Computed properties of K2ThI2Br4 (C2/m)

This crystal was derived from K2ThI6 (P-31m; itself a constructed crystal) by replacing 66.7% of the I by Br in an ordered pattern.

We optimised the atoms and lattice with plane-wave r2SCAN+D3(BJ) in our DFT code, keeping the symmetry. For comparison we relaxed it with the hybrid HSE06+D3(BJ) (our DFT code) and rVV10 (our DFT code).

Computing times, on virtual CPUs of a shared AMD EPYC server
Method | k-points | One run
r2SCAN+D3(BJ) (our DFT code) | 3×3×4 | 57 s on 1 CPU
rVV10 (our DFT code) | 3×3×4 | 36 s on 1 CPU
LAK (VASP) | 3×3×4 | not given
MS-B86bl (VASP) | 3×3×4 | not given
RS-DDH (VASP) | 2×2×2 | not given
HSE06+D3(BJ) (our DFT code) | 2×2×3 | 64 s on 1 CPU
One run is the wall time to compute the 9-atom cell from scratch, at fixed geometry with those k-points, plus any analysis of its bands, orbitals and charges, which differs between methods. One run of RS-DDH (VASP) leaves out the run for its permittivity. Semilocal runs correct the energies, forces and stresses of HSE06+D3(BJ) (our DFT code) for a coarse k-mesh, and a single run's time leaves them out.

A machine-learned potential finds that this structure, once disturbed, distorts and gains at least 28 meV per atom. Spin-orbit coupling is left out of the properties listed below, though the crystal holds I and Th. The formation energy's elemental references include the Br2 molecule and the I2 molecule. HSE06+D3(BJ) (our DFT code): In tests on layered crystals, this functional made a layer's own lattice about 1% too small, and put the layers about 3% too close. The HSE06+D3(BJ) k-mesh is coarse, which can put its gap about 0.05 eV off.

The crystal is monoclinic (C2/m). Its primitive cell in fractional coordinates:
a, b, c = 8.14, 8.14, 6.692 Å; α, β, γ = 88.02°, 88.02°, 118.64°
K 0.3302 0.6698 0
K 0.6698 0.3302 0
Br 0.2841 0.9935 0.2316
Br 0.7159 0.0065 0.7684
Br 0.9935 0.2841 0.2316
Br 0.0065 0.7159 0.7684
I 0.6911 0.6911 0.2842
I 0.3089 0.3089 0.7158
Th 0 0 0

Property | r2SCAN+D3(BJ) | HSE06+D3(BJ) | rVV10
Band gap (eV) | 3.96 | 4.71 | 3.33
Formation energy (eV/atom) | −2.050 | n/a | −1.910
Volume per atom (Å³) | 43.14 | 40.54 | 42.01
Harmonic-mean electron mass (m_e) | n/a | 1.292 | n/a

In r2SCAN+D3(BJ) the gap is nearly direct; the valence edge is mainly I p; the conduction edge is mainly Th f. The hybrid RS-DDH in the program VASP disagrees on the band gap, giving 6.15 eV.

At 0 K, r2SCAN+D3(BJ) finds a vibration that is very soft or unstable.